Relaxed structures from a DFT study of N on O's site in amorphous In-Ga-Zn oxide (In:Ga:Zn = 2:3:1)

They can include metastable forms and reference structures, such as a clean host or a free molecule. Learned potentials proposed many of the starting structures, and made any amorphous part.

A periodic cell (Ga36In24NO101Zn12, charge -1), relaxed in HSE06:
174
Lattice="13.0269 0 0 0 13.0269 0 0 0 13.0269" pbc="T T T"
O 9.498 1.75 0.018
O 0.765 0.601 0.065
O 6.525 6.379 0.138
Ga 9.556 8.783 0.229
Ga 3.856 9.715 0.268
O 11.259 9.644 0.408
Ga 9.939 0.081 0.56
O 3.212 7.966 0.581
O 5.498 10.687 0.65
O 3.259 0.131 0.798
Ga 1.943 11.86 0.949
O 8.443 12.128 0.907
In 4.327 3.958 1.087
Ga 4.898 12.413 1.066
O 5.992 2.593 1.186
In 9.968 3.384 1.294
Zn 6.783 9.268 1.288
O 12.029 2.908 1.423
O 2.476 3.088 1.389
Ga 12.589 4.773 1.42
O 0.596 6.34 1.359
In 12.707 0.93 1.856
O 9.409 8.178 1.946
O 3.256 10.784 1.894
O 0.373 11.773 1.913
Ga 6.601 6.263 1.967
O 10.755 0.358 2.218
O 10.825 5.141 2.197
In 12.361 9.999 2.212
Zn 3.831 7.363 2.29
O 6.067 0.011 2.409
O 5.865 7.935 2.436
O 8.184 5.583 2.535
Ga 7.593 11.922 2.541
O 5.329 5.035 2.601
Ga 6.687 1.799 2.686
O 8.542 2.51 2.688
Ga 9.767 6.563 2.847
O 2.862 5.854 2.992
O 0.87 8.93 3.016
O 7.536 10.127 2.968
Ga 1.746 3.055 3.051
O 0.473 4.367 3.199
O 1.051 1.354 3.331
In 1.041 6.83 3.403
O 10.768 10.298 3.501
Ga 9.138 9.369 3.682
In 2.625 10.102 3.703
O 8.199 12.866 3.938
In 9.781 1.157 4.017
Ga 4.089 4.979 4.02
O 12.093 6.595 3.99
O 3.576 8.297 4.001
In 7.955 4.096 4.102
Zn 5.485 9.091 4.117
O 6.199 2.765 4.178
O 3.19 3.341 4.231
In 11.779 4.518 4.335
O 9.547 7.669 4.364
O 4.646 10.792 4.625
O 11.24 2.456 4.66
O 9.8 4.848 4.897
O 1.441 11.179 4.913
In 1.133 0.184 5.066
Zn 11.485 7.915 5.148
O 3.308 0.473 5.213
Zn 11.192 11.19 5.169
O 7.231 5.603 5.257
O 8.526 2.359 5.52
O 1.518 7.11 5.535
O 8.726 10.125 5.48
O 4.432 5.777 5.603
Ga 4.628 12.305 5.604
Ga 3.155 2.238 5.708
O 9.988 12.72 5.805
Ga 3.369 7.609 5.853
O 6.198 0.149 5.987
Zn 9.023 6.396 5.952
O 5.304 8.258 5.981
In 7.998 12.091 5.964
O 12.47 12.53 5.978
O 11.995 9.572 6.084
O 1.373 1.998 6.167
In 6.573 2.18 6.189
Ga 6.227 6.628 6.338
In 10.187 3.211 6.409
O 12.141 4.354 6.604
O 2.931 9.342 6.604
In 0.969 10.062 6.618
O 10.728 7.163 6.799
O 4.527 2.681 6.868
O 1.958 4.491 7.011
O 7.761 7.529 7.011
Ga 7.973 9.29 6.978
Ga 11.202 0.132 7.139
Ga 0.557 3.321 7.144
Ga 4.733 9.752 7.119
O 6.546 10.463 7.133
Ga 1.454 6.271 7.195
O 4.283 11.658 7.403
In 4.029 4.884 7.622
O 10.971 1.807 7.754
O 9.437 4.674 7.752
N 3.161 6.822 7.754
O 5.977 5.689 7.93
In 11.062 8.869 7.943
O 1.248 11.663 7.96
O 8.12 12.615 8.112
O 7.109 2.768 8.152
In 11.258 5.734 8.205
O 9.197 9.672 8.342
O 0.169 6.694 8.418
Zn 6.171 11.878 8.545
O 12.938 9.457 8.649
O 11.225 11.936 8.585
Ga 2.929 12.138 8.561
O 2.868 0.987 8.681
Ga 4.497 1.943 8.677
O 0.36 2.858 8.901
Ga 8.191 4.057 8.933
O 4.803 9.046 8.876
O 5.606 0.638 9.195
Ga 12.919 11.503 9.225
O 4.128 3.61 9.302
Ga 3.586 7.707 9.304
Zn 11.157 2.596 9.506
In 9.285 11.475 9.483
In 7.614 1.168 9.55
Ga 6.384 6.417 9.559
O 10.735 7.431 9.568
Ga 1.425 1.576 9.654
Ga 0.415 7.97 9.748
O 9.198 2.721 9.906
O 11.49 4.701 9.984
O 0.369 0.135 10.117
O 7.181 7.992 10.114
O 7.628 5.241 10.225
O 2.156 8.529 10.225
O 6.734 10.904 10.233
O 3.117 11.396 10.155
O 4.658 6.492 10.332
Zn 9.111 8.358 10.27
Ga 5.893 9.314 10.381
O 10.102 10.093 10.871
Ga 1.971 10.283 10.922
O 0.081 10.687 10.932
O 8.569 12.824 10.901
O 1.65 5.388 10.991
In 0.135 3.9 11.064
In 3.389 4.269 11.079
O 11.879 2.199 11.249
O 1.834 2.55 11.178
O 7.069 2.371 11.299
In 11.273 6.342 11.414
O 12.983 7.588 11.478
Ga 12.563 0.603 11.722
Ga 8.809 2.797 11.718
O 4.801 8.93 11.792
Ga 11.517 10.613 11.897
Zn 8.071 5.863 12.145
O 9.547 7.301 12.1
In 7.318 11.601 12.155
O 4.25 2.727 12.275
Zn 4.841 7.008 12.326
O 11.268 12.428 12.402
Ga 5.845 1.842 12.501
O 5.847 0.037 12.599
O 9.136 4.336 12.636
O 12.246 4.951 12.615
In 1.633 6.681 12.666
O 2.261 10.513 12.679
O 3.675 5.448 12.809
O 7.971 9.615 12.841
Zn 2.483 1.729 12.941
